Relaxed structures from a DFT study of one H2 molecule on free-standing graphene with a divacancy whose 4 rim atoms are replaced by O

They can include metastable forms, forms that only their symmetry keeps from distorting, and reference structures, such as a clean host or a free molecule. Many lattices were held, and may come from another functional. Learned potentials proposed many of the starting structures, and made any amorphous part.

A sheet (66 C, 2 H and 4 O atoms), relaxed in r2SCAN+rVV10:
72
Lattice="14.7365 0 0 -7.3683 12.7622 0 0 0 14" pbc="T T F"
C 9.227 0.349 5.588
C 11.691 0.298 5.586
O 1.859 0.403 5.566
C 4.277 0.365 5.582
C 6.753 0.352 5.587
C 11.753 1.722 5.584
O -0.576 1.808 5.572
C 1.842 1.785 5.577
C 4.3 1.792 5.583
C 6.767 1.771 5.587
C 9.245 1.76 5.588
C 0.63 2.485 5.579
C 3.069 2.494 5.583
C 5.529 2.482 5.587
C 8.001 2.473 5.588
C 10.491 2.45 5.586
C 12.955 2.488 5.581
C -1.818 3.884 5.583
C 0.63 3.902 5.584
C 3.074 3.907 5.588
C 5.534 3.901 5.59
C 7.996 3.891 5.589
C 10.466 3.875 5.587
C -0.593 4.616 5.584
C 1.852 4.613 5.588
C 4.308 4.609 5.591
C 6.764 4.602 5.591
C 9.226 4.596 5.589
C 11.679 4.596 5.586
C -3.066 6.021 5.587
C -0.609 6.026 5.587
C 1.843 6.032 5.59
C 4.301 6.024 5.593
C 6.756 6.018 5.592
C 9.218 6.015 5.589
C -1.845 6.743 5.587
C 0.617 6.74 5.589
C 3.072 6.734 5.593
C 5.53 6.726 5.594
C 7.982 6.732 5.591
C 10.439 6.737 5.588
C 3.065 8.149 5.593
C 5.521 8.145 5.594
C 7.966 8.142 5.589
C -4.306 8.162 5.587
C -1.853 8.162 5.587
C 0.609 8.156 5.59
C -3.093 8.883 5.586
C -0.623 8.867 5.588
C 1.839 8.857 5.592
C 4.299 8.851 5.594
C 6.743 8.856 5.591
C 9.191 8.875 5.586
C -5.582 10.271 5.582
C -3.119 10.308 5.584
C -0.628 10.285 5.588
C 1.844 10.276 5.591
C 4.304 10.264 5.592
C 6.743 10.273 5.587
C -4.38 11.037 5.581
C -1.872 10.998 5.586
C 0.606 10.987 5.589
C 3.073 10.967 5.591
C 5.531 10.973 5.588
O 7.949 10.95 5.578
C -1.854 12.41 5.585
C 0.62 12.406 5.588
C 3.096 12.394 5.588
O 5.514 12.356 5.583
C -4.318 12.46 5.577
H -0.019 0.056 7.704
H 0.118 0.008 8.434

A sheet (66 C, 2 H and 4 O atoms), relaxed in r2SCAN+rVV10:
72
Lattice="14.7365 0 0 -7.3683 12.7622 0 0 0 14" pbc="T T F"
H 0.1 0.259 5.573
H 0.101 0.049 6.287
C 9.219 0.348 8.409
C 11.683 0.298 8.413
O 1.851 0.402 8.422
C 4.27 0.364 8.409
C 6.746 0.351 8.407
C 11.746 1.721 8.413
O -0.583 1.807 8.427
C 1.835 1.784 8.413
C 4.292 1.79 8.409
C 6.76 1.77 8.407
C 9.237 1.759 8.409
C 10.484 2.449 8.41
C 0.622 2.484 8.415
C 3.061 2.493 8.409
C 5.521 2.481 8.407
C 7.993 2.472 8.408
C 12.947 2.487 8.416
C -1.825 3.883 8.412
C 0.623 3.901 8.41
C 3.067 3.906 8.406
C 5.526 3.9 8.406
C 7.989 3.89 8.407
C 10.458 3.874 8.409
C -0.601 4.615 8.41
C 1.845 4.612 8.406
C 4.3 4.608 8.405
C 6.757 4.601 8.406
C 9.219 4.595 8.407
C 11.672 4.595 8.409
C -3.074 6.021 8.407
C -0.617 6.026 8.407
C 1.835 6.031 8.405
C 4.294 6.023 8.404
C 6.748 6.017 8.405
C 9.21 6.014 8.406
C -1.852 6.742 8.406
C 0.609 6.739 8.406
C 3.064 6.733 8.404
C 5.523 6.725 8.404
C 7.975 6.731 8.405
C 10.432 6.736 8.406
C 3.058 8.149 8.405
C 5.513 8.144 8.405
C 7.958 8.141 8.405
C -4.314 8.161 8.405
C -1.861 8.161 8.405
C 0.601 8.155 8.405
C 4.291 8.85 8.405
C -3.1 8.882 8.405
C -0.631 8.866 8.405
C 1.832 8.856 8.405
C 6.735 8.856 8.405
C 9.183 8.874 8.406
C -5.589 10.27 8.408
C -3.126 10.307 8.406
C -0.635 10.284 8.405
C 1.836 10.275 8.406
C 4.296 10.264 8.408
C 6.735 10.273 8.408
O 7.941 10.95 8.41
C -4.388 11.036 8.409
C -1.879 10.997 8.406
C 0.598 10.986 8.406
C 3.066 10.966 8.408
C 5.523 10.973 8.41
C -1.862 12.409 8.406
C 0.612 12.405 8.407
C 3.088 12.393 8.41
O 5.507 12.355 8.416
C -4.325 12.459 8.412
